Relaxed structures from a DFT study of CoCp2 adsorbed on bare C54-TiSi2(001)

They can include metastable forms and reference structures, such as a clean host or a free molecule. Learned potentials proposed many of the starting structures, and made any amorphous part.

A slab (10 C, 1 Co, 10 H, 64 Si and 32 Ti atoms), relaxed in r2SCAN+rVV10 with the first 48 atoms held:
117
Lattice="12.5473 0 0 -1.763 12.492 0 0 0 27" pbc="T T F"
Si 4.962 0.254 5
Ti 2.242 0.781 5
Si 12.07 1.307 5
Si 9.447 1.816 5
Ti 6.727 2.342 5
Si 4.008 2.869 5
Si 1.384 3.377 5
Ti 11.212 3.904 5
Si 8.493 4.43 5
Si 5.869 4.939 5
Ti 3.15 5.465 5
Si 0.43 5.992 5
Si 10.354 6.5 5
Ti 7.635 7.027 5
Si 4.915 7.553 5
Si 2.292 8.062 5
Ti -0.428 8.588 5
Si 9.4 9.115 5
Si 6.776 9.623 5
Ti 4.057 10.15 5
Si 1.337 10.676 5
Si -1.286 11.184 5
Ti 8.542 11.711 5
Si 5.822 12.238 5
Ti 0 0 7.127
Si 9.828 0.527 7.127
Si 7.204 1.035 7.127
Ti 4.485 1.562 7.127
Si 1.765 2.088 7.127
Si 11.689 2.596 7.127
Ti 8.97 3.123 7.127
Si 6.25 3.65 7.127
Si 3.627 4.158 7.127
Ti 0.907 4.684 7.127
Si 10.735 5.211 7.127
Si 8.112 5.719 7.127
Ti 5.392 6.246 7.127
Si 2.673 6.773 7.127
Si 0.049 7.281 7.127
Ti 9.877 7.808 7.127
Si 7.157 8.334 7.127
Si 4.534 8.842 7.127
Ti 1.815 9.369 7.127
Si -0.905 9.896 7.127
Si 9.019 10.404 7.127
Ti 6.299 10.931 7.127
Si 3.58 11.457 7.127
Si 0.956 11.965 7.127
Si 3.544 0.539 9.238
Ti 11.653 6.262 9.236
Si 0.886 8.313 9.247
Ti 8.081 9.373 9.231
Si 2.731 10.414 9.249
Si 9.853 11.432 9.248
Si 0.902 1.04 9.255
Ti 10.784 1.566 9.338
Si 5.455 2.557 9.307
Ti 2.664 3.133 9.298
Si -0.033 3.716 9.27
Si 9.859 4.2 9.252
Ti 7.191 4.67 9.317
Si 4.472 5.182 9.271
Si 1.844 5.723 9.26
Si 8.933 6.82 9.283
Si 6.307 7.295 9.254
Ti 3.606 7.808 9.322
Si 10.816 8.803 9.286
Si 5.368 9.933 9.286
Ti 0.018 10.933 9.329
Ti 4.489 12.486 9.293
Si 8.075 2.024 9.372
Si 7.219 11.981 9.383
Si 11.241 0.046 11.349
Si 3.128 1.681 11.34
Ti 0.408 2.398 11.329
Si 6.696 6.148 11.342
Si 10.311 3.129 11.366
Ti 4.993 3.876 11.445
Si 2.127 4.53 11.365
Ti 9.399 5.545 11.389
Si 4.132 6.342 11.386
Ti 1.421 7.035 11.399
Si 11.274 7.461 11.449
Si 8.519 8.151 11.427
Ti 5.788 8.587 11.387
Si 3.089 9.287 11.37
Si 0.537 9.45 11.36
Ti 10.389 10.111 11.376
Si 5.1 11.151 11.412
Ti 2.166 11.702 11.353
Si -0.543 12.416 11.415
Si 5.659 1.269 11.452
Si 7.803 3.357 11.466
Si -0.457 5.094 11.469
Si 7.673 10.502 11.463
Ti 8.618 0.672 12.009
Co 6.484 2.538 13
H 4.332 4.294 13.358
C 5.109 3.69 13.882
H 11.136 0.349 14.015
C 10.066 0.489 13.985
C 9.391 1.724 14.026
C 7.992 1.464 14.105
H 9.843 2.703 14.057
H 7.544 10.891 14.132
C 7.331 11.946 14.078
C 7.821 0.046 14.171
H 3.939 1.816 14.314
H 5.119 12.031 14.324
H 6.508 5.336 14.502
H 7.293 2.2 14.552
C 4.698 2.515 14.633
C 6.039 4.393 14.747
C 5.31 2.559 15.889
C 6.132 3.704 15.955
H 5.215 1.807 16.66
H 6.779 3.967 16.78

A slab (10 C, 1 Co, 10 H, 64 Si and 32 Ti atoms, net moment 0.2 μB), relaxed in r2SCAN+rVV10 with the first 48 atoms held:
117
Lattice="12.5473 0 0 -1.763 12.492 0 0 0 27" pbc="T T F"
Si 4.962 0.254 5
Ti 2.242 0.781 5
Si 12.07 1.307 5
Si 9.447 1.816 5
Ti 6.727 2.342 5
Si 4.008 2.869 5
Si 1.384 3.377 5
Ti 11.212 3.904 5
Si 8.493 4.43 5
Si 5.869 4.939 5
Ti 3.15 5.465 5
Si 0.43 5.992 5
Si 10.354 6.5 5
Ti 7.635 7.027 5
Si 4.915 7.553 5
Si 2.292 8.062 5
Ti -0.428 8.588 5
Si 9.4 9.115 5
Si 6.776 9.623 5
Ti 4.057 10.15 5
Si 1.337 10.676 5
Si -1.286 11.184 5
Ti 8.542 11.711 5
Si 5.822 12.238 5
Ti 0 0 7.127
Si 9.828 0.527 7.127
Si 7.204 1.035 7.127
Ti 4.485 1.562 7.127
Si 1.765 2.088 7.127
Si 11.689 2.596 7.127
Ti 8.97 3.123 7.127
Si 6.25 3.65 7.127
Si 3.627 4.158 7.127
Ti 0.907 4.684 7.127
Si 10.735 5.211 7.127
Si 8.112 5.719 7.127
Ti 5.392 6.246 7.127
Si 2.673 6.773 7.127
Si 0.049 7.281 7.127
Ti 9.877 7.808 7.127
Si 7.157 8.334 7.127
Si 4.534 8.842 7.127
Ti 1.815 9.369 7.127
Si -0.905 9.896 7.127
Si 9.019 10.404 7.127
Ti 6.299 10.931 7.127
Si 3.58 11.457 7.127
Si 0.956 11.965 7.127
Si 3.607 0.452 9.225
Si 0.014 3.645 9.245
Si 8.965 6.761 9.246
Ti 3.599 7.818 9.227
Si 10.806 8.847 9.226
Ti 0.03 10.903 9.222
Si 9.821 11.479 9.243
Ti 6.254 0 9.318
Si 0.954 0.956 9.257
Si 5.415 2.581 9.316
Ti 2.696 3.122 9.348
Si 9.905 4.114 9.27
Ti 7.181 4.686 9.295
Si 4.453 5.259 9.273
Si 1.829 5.757 9.257
Ti -0.879 6.247 9.311
Si 6.308 7.289 9.256
Si 0.888 8.366 9.285
Ti 8.086 9.381 9.303
Si 5.367 9.91 9.277
Si 2.766 10.355 9.27
Si 7.194 12.049 9.326
Ti 10.802 1.558 9.413
Si 8.028 2.106 9.395
Si 3.087 1.455 11.329
Ti 0.588 2.328 11.281
Ti 9.525 5.47 11.326
Si 6.722 6.113 11.328
Ti 10.265 10.129 11.311
Ti 4.951 4.01 11.403
Si 2.167 4.655 11.367
Si -0.362 4.75 11.392
Si 4.055 6.659 11.443
Ti 1.317 7.082 11.398
Si 11.166 7.72 11.352
Si 8.641 7.915 11.365
Ti 5.924 8.609 11.397
Si 3.222 9.037 11.422
Si 0.414 9.673 11.399
Si 7.676 10.906 11.38
Si 5.045 11.069 11.396
Ti 2.278 11.613 11.372
Si -0.436 12.087 11.448
Si 11.461 0.165 11.532
Si 5.614 1.31 11.474
Si 7.757 3.457 11.546
Si 10.352 2.948 11.611
Ti 8.378 0.788 11.689
Co 6.166 2.766 13.031
C 10.954 0.612 13.339
C 10.568 2.101 13.443
C 7.898 12.363 13.592
H 4.712 5.143 13.74
H 3.398 2.783 13.816
C 9.191 2.086 13.949
H 7.895 11.325 13.9
H 11.753 0.332 14.038
H 11.259 2.725 14.02
C 8.706 0.794 14.076
C 5.11 4.197 14.092
C 4.404 2.96 14.167
H 8.657 2.983 14.204
H 7.716 0.53 14.421
C 6.378 4.01 14.734
C 5.243 2.012 14.816
H 7.135 4.77 14.856
H 4.992 0.981 15.014
C 6.432 2.677 15.205
H 7.25 2.236 15.749

A slab (10 C, 1 Co, 10 H, 64 Si and 32 Ti atoms), relaxed in rev-vdW-DF2 with the first 48 atoms held:
117
Lattice="12.6175 0 0 -1.7729 12.5619 0 0 0 27.1512" pbc="T T F"
Si 4.99 0.255 5.028
Ti 2.255 0.785 5.028
Si 12.138 1.314 5.028
Si 9.5 1.826 5.028
Ti 6.765 2.355 5.028
Si 4.03 2.885 5.028
Si 1.392 3.396 5.028
Ti 11.275 3.926 5.028
Si 8.541 4.455 5.028
Si 5.902 4.967 5.028
Ti 3.168 5.496 5.028
Si 0.432 6.026 5.028
Si 10.412 6.536 5.028
Ti 7.678 7.066 5.028
Si 4.942 7.595 5.028
Si 2.305 8.107 5.028
Ti -0.43 8.636 5.028
Si 9.453 9.166 5.028
Si 6.814 9.677 5.028
Ti 4.08 10.207 5.028
Si 1.344 10.736 5.028
Si -1.293 11.247 5.028
Ti 8.59 11.777 5.028
Si 5.855 12.306 5.028
Ti 0 0 7.167
Si 9.883 0.53 7.167
Si 7.244 1.041 7.167
Ti 4.51 1.571 7.167
Si 1.775 2.1 7.167
Si 11.755 2.611 7.167
Ti 9.02 3.141 7.167
Si 6.285 3.67 7.167
Si 3.647 4.181 7.167
Ti 0.912 4.71 7.167
Si 10.795 5.24 7.167
Si 8.157 5.751 7.167
Ti 5.422 6.281 7.167
Si 2.688 6.811 7.167
Si 0.049 7.322 7.167
Ti 9.932 7.852 7.167
Si 7.197 8.381 7.167
Si 4.559 8.892 7.167
Ti 1.825 9.421 7.167
Si -0.91 9.951 7.167
Si 9.069 10.462 7.167
Ti 6.334 10.992 7.167
Si 3.6 11.521 7.167
Si 0.961 12.032 7.167
Si 3.571 0.543 9.29
Si 0.901 1.04 9.306
Ti 2.68 3.15 9.345
Si -0.027 3.731 9.317
Si 9.911 4.213 9.303
Si 4.501 5.216 9.324
Si 1.847 5.753 9.313
Ti 11.719 6.294 9.29
Si 8.991 6.855 9.33
Si 6.336 7.33 9.309
Si 0.899 8.365 9.302
Si 10.87 8.854 9.334
Ti 8.125 9.425 9.285
Si 5.406 9.99 9.336
Si 2.744 10.468 9.302
Si 9.915 11.497 9.297
Ti 4.515 12.558 9.343
Ti 10.844 1.572 9.382
Si 8.122 2.039 9.428
Si 5.476 2.578 9.358
Ti 7.23 4.699 9.36
Ti 3.626 7.853 9.37
Ti 0.02 10.994 9.376
Si 7.258 12.051 9.432
Si 11.309 0.061 11.41
Si 3.144 1.701 11.411
Ti 0.42 2.406 11.383
Si 10.351 3.109 11.431
Si 2.153 4.548 11.434
Ti 9.455 5.563 11.436
Si 6.737 6.167 11.417
Ti 5.833 8.64 11.437
Si 3.111 9.327 11.439
Si 0.533 9.517 11.431
Ti 10.442 10.173 11.43
Ti 2.184 11.768 11.406
Si 5.692 1.266 11.513
Si 7.83 3.403 11.523
Ti 5.014 3.901 11.505
Si -0.452 5.096 11.524
Si 4.151 6.396 11.456
Ti 1.419 7.073 11.45
Si 11.317 7.509 11.513
Si 8.587 8.185 11.487
Si 7.716 10.579 11.527
Si 5.135 11.223 11.483
Si -0.533 12.471 11.479
Ti 8.676 0.713 12.056
Co 6.506 2.566 13.059
H 4.303 4.282 13.419
C 5.101 3.696 13.948
C 10.128 0.521 14.022
H 11.206 0.374 14.057
C 9.459 1.767 14.062
H 9.924 2.749 14.108
C 7.373 12.052 14.123
C 7.873 0.094 14.223
C 8.053 1.517 14.155
H 7.58 10.987 14.181
H 3.973 1.775 14.351
H 5.152 12.151 14.385
H 7.362 2.267 14.615
H 6.452 5.385 14.602
C 4.719 2.495 14.684
C 6.003 4.42 14.834
C 5.32 2.543 15.951
C 6.108 3.717 16.039
H 5.238 1.776 16.72
H 6.741 3.994 16.88

A slab (10 C, 1 Co, 10 H, 64 Si and 32 Ti atoms), relaxed in vdW-DF2 with the first 48 atoms held:
117
Lattice="12.8861 0 0 -1.8106 12.8293 0 0 0 27.729" pbc="T T F"
Si 5.096 0.261 5.135
Ti 2.303 0.802 5.135
Si 12.396 1.342 5.135
Si 9.702 1.865 5.135
Ti 6.909 2.405 5.135
Si 4.116 2.946 5.135
Si 1.421 3.468 5.135
Ti 11.515 4.009 5.135
Si 8.722 4.55 5.135
Si 6.028 5.072 5.135
Ti 3.235 5.613 5.135
Si 0.442 6.154 5.135
Si 10.634 6.676 5.135
Ti 7.841 7.217 5.135
Si 5.048 7.757 5.135
Si 2.354 8.28 5.135
Ti -0.44 8.82 5.135
Si 9.654 9.361 5.135
Si 6.959 9.883 5.135
Ti 4.166 10.424 5.135
Si 1.373 10.964 5.135
Si -1.321 11.486 5.135
Ti 8.773 12.027 5.135
Si 5.979 12.568 5.135
Ti 0 0 7.319
Si 10.093 0.541 7.319
Si 7.399 1.063 7.319
Ti 4.606 1.604 7.319
Si 1.813 2.144 7.319
Si 12.005 2.666 7.319
Ti 9.212 3.207 7.319
Si 6.419 3.749 7.319
Si 3.725 4.27 7.319
Ti 0.931 4.811 7.319
Si 11.025 5.352 7.319
Si 8.331 5.873 7.319
Ti 5.538 6.415 7.319
Si 2.745 6.956 7.319
Si 0.05 7.478 7.319
Ti 10.144 8.019 7.319
Si 7.35 8.559 7.319
Si 4.656 9.081 7.319
Ti 1.864 9.622 7.319
Si -0.929 10.163 7.319
Si 9.262 10.685 7.319
Ti 6.469 11.226 7.319
Si 3.677 11.766 7.319
Si 0.982 12.288 7.319
Si 3.648 0.602 9.472
Si 0.92 1.056 9.459
Ti 11.087 1.596 9.509
Ti 2.733 3.237 9.488
Si -0.052 3.8 9.465
Si 10.186 4.233 9.55
Ti 7.375 4.788 9.543
Si 4.521 5.302 9.548
Si 1.91 5.867 9.501
Si 6.46 7.464 9.477
Si 0.896 8.576 9.469
Si 5.504 10.227 9.518
Si 2.879 10.699 9.531
Si 10.062 11.767 9.514
Si 7.443 12.377 9.529
Ti 4.607 12.807 9.493
Si 8.319 2.005 9.604
Si 5.605 2.581 9.555
Ti -0.887 6.401 9.646
Si 9.251 7.009 9.55
Ti 3.701 8.021 9.576
Si 11.073 9.039 9.564
Ti 8.254 9.658 9.623
Ti 0.04 11.245 9.551
Ti 0.339 2.352 11.532
Si 6.503 11.402 11.545
Si 3.258 1.828 11.584
Si 1.004 4.769 11.587
Ti 9.644 5.573 11.619
Si 6.563 6.267 11.611
Ti 1.459 7.28 11.604
Ti 5.959 8.815 11.595
Si 0.827 9.752 11.641
Ti 10.735 10.514 11.629
Ti 2.143 12.065 11.579
Si 11.535 0.111 11.659
Si 5.773 1.199 11.748
Si 10.587 3.054 11.749
Si 8.085 3.392 11.666
Ti 5.226 3.917 11.725
Si 4.028 6.343 11.718
Si 3.338 9.688 11.739
Si -0.553 12.794 11.668
Si 8.459 7.807 11.872
Si -1.078 8.241 11.987
Si 8.303 10.024 12.45
Ti 8.905 1.011 12.631
Si -0.835 6.03 12.553
Co 6.678 2.614 13.225
H 4.3 4.111 13.681
C 5.135 3.671 14.258
H 11.267 0.146 14.591
C 10.249 0.497 14.642
H 4.207 1.657 14.745
C 9.832 1.855 14.707
H 10.474 2.721 14.729
H 7.27 11.425 14.736
C 7.279 12.502 14.742
C 7.959 0.508 14.893
C 8.407 1.868 14.853
H 6.188 5.569 14.909
H 6.94 0.182 15.02
C 4.824 2.482 15.07
H 7.834 2.75 15.116
C 5.853 4.576 15.169
C 5.37 2.657 16.336
C 6.003 3.945 16.395
H 5.346 1.937 17.141
H 6.535 4.34 17.249

A slab (10 C, 1 Co, 10 H, 64 Si and 32 Ti atoms), relaxed in optB88-vdW with the first 48 atoms held:
117
Lattice="12.6778 0 0 -1.7814 12.6219 0 0 0 27.2808" pbc="T T F"
Si 5.014 0.257 5.052
Ti 2.265 0.789 5.052
Si 12.195 1.321 5.052
Si 9.545 1.835 5.052
Ti 6.797 2.366 5.052
Si 4.05 2.899 5.052
Si 1.398 3.412 5.052
Ti 11.329 3.945 5.052
Si 8.581 4.476 5.052
Si 5.93 4.99 5.052
Ti 3.183 5.522 5.052
Si 0.434 6.054 5.052
Si 10.462 6.568 5.052
Ti 7.714 7.1 5.052
Si 4.966 7.632 5.052
Si 2.316 8.146 5.052
Ti -0.433 8.677 5.052
Si 9.498 9.21 5.052
Si 6.847 9.723 5.052
Ti 4.099 10.256 5.052
Si 1.351 10.787 5.052
Si -1.299 11.3 5.052
Ti 8.631 11.833 5.052
Si 5.883 12.365 5.052
Ti 0 0 7.201
Si 9.93 0.532 7.201
Si 7.279 1.046 7.201
Ti 4.532 1.578 7.201
Si 1.783 2.11 7.201
Si 11.811 2.623 7.201
Ti 9.063 3.156 7.201
Si 6.315 3.688 7.201
Si 3.665 4.201 7.201
Ti 0.916 4.733 7.201
Si 10.847 5.265 7.201
Si 8.196 5.779 7.201
Ti 5.448 6.311 7.201
Si 2.701 6.843 7.201
Si 0.049 7.357 7.201
Ti 9.98 7.889 7.201
Si 7.231 8.421 7.201
Si 4.581 8.934 7.201
Ti 1.834 9.466 7.201
Si -0.914 9.999 7.201
Si 9.113 10.512 7.201
Ti 6.364 11.045 7.201
Si 3.617 11.576 7.201
Si 0.966 12.089 7.201
Si 3.584 0.552 9.324
Si 0.898 1.047 9.345
Si 9.954 4.233 9.345
Ti 11.774 6.326 9.325
Si 6.362 7.364 9.346
Si 0.902 8.406 9.339
Ti 8.163 9.471 9.319
Si 2.753 10.52 9.34
Si 9.962 11.554 9.339
Ti 10.897 1.579 9.423
Si 5.511 2.581 9.4
Ti 2.689 3.169 9.389
Si -0.027 3.757 9.354
Ti 7.268 4.719 9.413
Si 4.525 5.234 9.364
Si 1.858 5.777 9.352
Si 9.036 6.898 9.374
Ti 3.643 7.89 9.427
Si 10.921 8.89 9.376
Si 5.432 10.048 9.377
Ti 0.017 11.05 9.428
Ti 4.533 12.617 9.379
Si 8.167 2.035 9.465
Si 7.29 12.11 9.478
Si 3.171 1.71 11.45
Ti 0.409 2.423 11.415
Ti 2.178 11.831 11.434
Si 11.355 0.049 11.46
Si 10.431 3.153 11.483
Ti 5.061 3.911 11.545
Si 2.123 4.574 11.485
Ti 9.488 5.593 11.47
Si 6.764 6.222 11.463
Si 4.183 6.388 11.5
Ti 1.439 7.109 11.479
Ti 5.845 8.68 11.465
Si 3.118 9.407 11.491
Si 0.546 9.542 11.482
Ti 10.494 10.217 11.464
Si 5.17 11.28 11.534
Si -0.555 12.561 11.532
Si 5.708 1.257 11.565
Si 7.908 3.37 11.565
Si -0.469 5.164 11.601
Si 11.386 7.519 11.582
Si 8.608 8.245 11.55
Si 7.748 10.609 11.581
Ti 8.717 0.677 12.144
Co 6.549 2.563 13.092
H 4.355 4.29 13.473
C 5.147 3.709 14.005
C 10.16 0.489 14.13
H 11.234 0.339 14.156
C 9.496 1.737 14.167
H 9.963 2.714 14.195
C 7.393 12.084 14.225
C 7.903 0.071 14.319
C 8.091 1.492 14.254
H 7.594 11.022 14.281
H 4.012 1.802 14.437
H 5.173 12.194 14.473
H 6.503 5.4 14.638
H 7.394 2.241 14.683
C 4.757 2.522 14.759
C 6.054 4.442 14.88
C 5.37 2.578 16.017
C 6.166 3.749 16.087
H 5.291 1.82 16.791
H 6.803 4.03 16.92

The free adsorbate (10 C, 1 Co and 10 H atoms, net moment 1 μB), relaxed in optB88-vdW:
21
pbc="F F F"
Co -0.001 0.002 -0.001
C -1.641 -0.234 -1.354
C -1.97 -0.635 -0.023
C -1.144 -1.758 0.341
C -0.23 -1.968 -0.713
C -0.515 -1.002 -1.75
H -2.096 0.576 -1.911
H -2.756 -0.21 0.59
H -1.179 -2.294 1.281
H 0.563 -2.706 -0.739
H 0.022 -0.911 -2.687
C 0.184 1.566 1.341
C 1.073 0.513 1.76
C 1.969 0.269 0.698
C 1.661 1.198 -0.366
C 0.612 2.05 0.067
H -0.634 1.968 1.928
H 1.016 -0.033 2.694
H 2.739 -0.492 0.667
H 2.176 1.255 -1.318
H 0.151 2.846 -0.505

A slab (64 Si and 32 Ti atoms), relaxed in vdW-DF2 with the first 48 atoms held:
96
Lattice="12.8861 0 0 -1.8106 12.8293 0 0 0 27.729" pbc="T T F"
Si 5.096 0.261 5.135
Ti 2.303 0.802 5.135
Si 12.396 1.342 5.135
Si 9.702 1.865 5.135
Ti 6.909 2.405 5.135
Si 4.116 2.946 5.135
Si 1.421 3.468 5.135
Ti 11.515 4.009 5.135
Si 8.722 4.55 5.135
Si 6.028 5.072 5.135
Ti 3.235 5.613 5.135
Si 0.442 6.154 5.135
Si 10.634 6.676 5.135
Ti 7.841 7.217 5.135
Si 5.048 7.757 5.135
Si 2.354 8.28 5.135
Ti -0.44 8.82 5.135
Si 9.654 9.361 5.135
Si 6.959 9.883 5.135
Ti 4.166 10.424 5.135
Si 1.373 10.964 5.135
Si -1.321 11.486 5.135
Ti 8.773 12.027 5.135
Si 5.979 12.568 5.135
Ti 0 0 7.319
Si 10.093 0.541 7.319
Si 7.399 1.063 7.319
Ti 4.606 1.604 7.319
Si 1.813 2.144 7.319
Si 12.005 2.666 7.319
Ti 9.212 3.207 7.319
Si 6.419 3.749 7.319
Si 3.725 4.27 7.319
Ti 0.931 4.811 7.319
Si 11.025 5.352 7.319
Si 8.331 5.873 7.319
Ti 5.538 6.415 7.319
Si 2.745 6.956 7.319
Si 0.05 7.478 7.319
Ti 10.144 8.019 7.319
Si 7.35 8.559 7.319
Si 4.656 9.081 7.319
Ti 1.864 9.622 7.319
Si -0.929 10.163 7.319
Si 9.262 10.685 7.319
Ti 6.469 11.226 7.319
Si 3.677 11.766 7.319
Si 0.982 12.288 7.319
Si 3.681 0.601 9.493
Si 0.961 1.025 9.467
Si 8.306 2.176 9.513
Si 5.553 2.595 9.489
Ti 2.766 3.231 9.5
Si -0.089 3.766 9.524
Si 10.203 4.288 9.475
Ti 7.331 4.787 9.525
Si 4.482 5.365 9.531
Si 1.907 5.857 9.5
Si 6.501 7.446 9.461
Si 0.915 8.553 9.476
Si 5.539 10.186 9.52
Si 2.893 10.711 9.512
Ti 0.09 11.213 9.535
Si 10.061 11.8 9.541
Si 7.489 12.271 9.519
Ti 4.653 12.808 9.498
Ti 11.069 1.606 9.573
Si 9.248 6.959 9.58
Ti 3.71 8.036 9.572
Si 11.071 9.036 9.571
Ti 8.297 9.615 9.649
Ti -0.87 6.401 9.652
Ti 8.863 0.933 11.623
Si 5.946 1.393 11.62
Si 3.395 1.863 11.627
Ti 0.576 2.317 11.578
Ti 5.13 3.981 11.568
Si 0.86 4.819 11.583
Si 6.581 6.233 11.622
Ti 1.477 7.258 11.631
Ti 5.987 8.736 11.601
Si 0.93 9.756 11.636
Ti 10.643 10.49 11.629
Si 6.482 11.266 11.608
Ti 2.228 12.076 11.596
Si -0.459 12.664 11.628
Si 7.755 3.296 11.704
Ti 9.503 5.372 11.65
Si 4.099 6.429 11.747
Si 3.484 9.777 11.717
Si 8.523 7.719 11.899
Si 11.794 0.136 11.962
Si -1.009 8.288 11.974
Si 10.989 2.278 12.27
Si 11.915 6.064 12.543
Si 8.283 9.914 12.561
